Relaxed surfaces of NaScSiO4 (Pnma)

Miller indices refer to the conventional cell with roughly a = 10.6 Å, b = 6.1 Å, c = 5.0 Å. A slab's termination, or an adsorbate's site, needn't be the most stable one. Unless it was free, the lattice is the bulk crystal's, which may come from another functional.

A (010) slab (8 Na, 32 O, 8 Sc and 8 Si atoms), relaxed in r2SCAN:
56
Lattice="5.0106 0 0 0 10.6388 0 0 0 27.1546" pbc="T T F"
Na 0.19 10.569 7.27
O 1.432 8.662 7.743
O 0.939 3.122 7.834
O 1.926 0.42 8.771
O 0.529 5.728 8.799
O 3.902 9.261 8.753
Si 2.302 9.47 8.849
O 3.61 3.888 8.895
Si 0.187 4.13 8.857
Sc 0.199 7.674 9.068
Sc 2.298 2.424 9.15
Na 2.524 5.415 10.247
O 1.604 8.802 10.221
O 0.946 3.559 10.277
Na 4.998 10.609 10.461
O 3.52 1.867 10.835
O 4.029 7.265 10.8
O 1.168 1.239 11.988
Sc 4.961 2.983 12.024
O 4.203 4.891 12.024
Si 4.746 6.418 12.031
O 1.336 6.573 11.971
Si 2.768 1.085 12.078
Sc 2.552 8.281 12.063
O 3.294 10.184 12.078
O 3.48 1.883 13.337
O 4.021 7.206 13.3
Na 2.493 5.28 13.521
Na 4.998 0.04 13.634
O 0.974 3.436 13.817
O 1.515 8.752 13.854
O 1.697 0.428 15.131
Sc 2.455 2.336 15.131
Si 0.263 4.234 15.077
O 0.789 5.775 15.076
Sc 0.047 7.677 15.092
Si 2.24 9.54 15.124
O 3.673 4.08 15.167
O 3.842 9.385 15.184
O 1.015 3.452 16.319
O 1.523 8.694 16.355
Na 2.493 5.349 16.694
O 3.451 1.761 16.878
O 4.11 7.156 16.934
Na 0.018 10.543 16.908
Sc 4.803 2.895 18.004
Sc 2.705 8.285 18.087
Si 2.692 1.189 18.298
O 1.104 1.432 18.26
Si 4.808 6.488 18.306
O 4.431 4.9 18.384
O 1.397 6.697 18.401
O 3.034 10.23 18.356
O 3.444 2.197 19.321
O 3.937 7.297 19.412
Na 2.695 5.39 19.885

A (010) slab (8 Na, 32 O, 8 Sc and 8 Si atoms), relaxed in r2SCAN with the first 22 atoms held:
56
Lattice="5.0106 0 0 0 10.6388 0 0 0 26.8762" pbc="T T F"
Si 2.766 1.097 12.045
O 1.168 1.249 12.045
Sc 4.983 2.956 12.045
O 4.248 4.87 12.045
Si 4.75 6.416 12.045
O 1.338 6.569 12.045
Sc 2.533 8.276 12.045
O 3.268 10.19 12.045
O 3.509 1.886 13.299
O 4.007 7.206 13.299
Na 0 0 13.577
Na 2.505 5.319 13.577
O 1.003 3.433 13.856
O 1.502 8.752 13.856
O 1.743 0.449 15.109
Sc 2.478 2.363 15.109
O 3.673 4.07 15.109
Si 0.261 4.222 15.109
O 0.762 5.769 15.109
Sc 0.027 7.682 15.109
O 3.843 9.389 15.109
Si 2.245 9.542 15.109
Na 2.329 5.072 7.157
Na 0.176 10.392 7.157
O 1.031 3.231 7.68
O 1.475 8.55 7.68
O 1.922 0.375 8.629
O 0.584 5.695 8.629
O 3.601 3.896 8.701
O 3.915 9.215 8.701
Si 0.195 4.103 8.775
Si 2.311 9.422 8.775
Sc 2.302 2.336 9.108
Sc 0.203 7.656 9.108
O 0.91 3.486 10.152
O 1.596 8.805 10.152
Na 2.511 5.243 10.529
Na 5.005 10.562 10.529
O 3.467 1.866 10.735
O 4.049 7.186 10.735
O 1.023 3.394 16.29
O 1.482 8.713 16.29
O 3.483 1.824 16.83
O 4.033 7.143 16.83
Na 2.457 5.186 16.967
Na 0.049 10.506 16.967
Sc 4.849 2.898 18.108
Sc 2.667 8.218 18.108
Si 2.74 1.145 18.22
O 1.165 1.421 18.214
O 4.46 4.876 18.172
Si 4.776 6.465 18.22
O 1.341 6.741 18.214
O 3.056 10.195 18.172
O 3.546 2.021 19.306
O 3.97 7.341 19.306
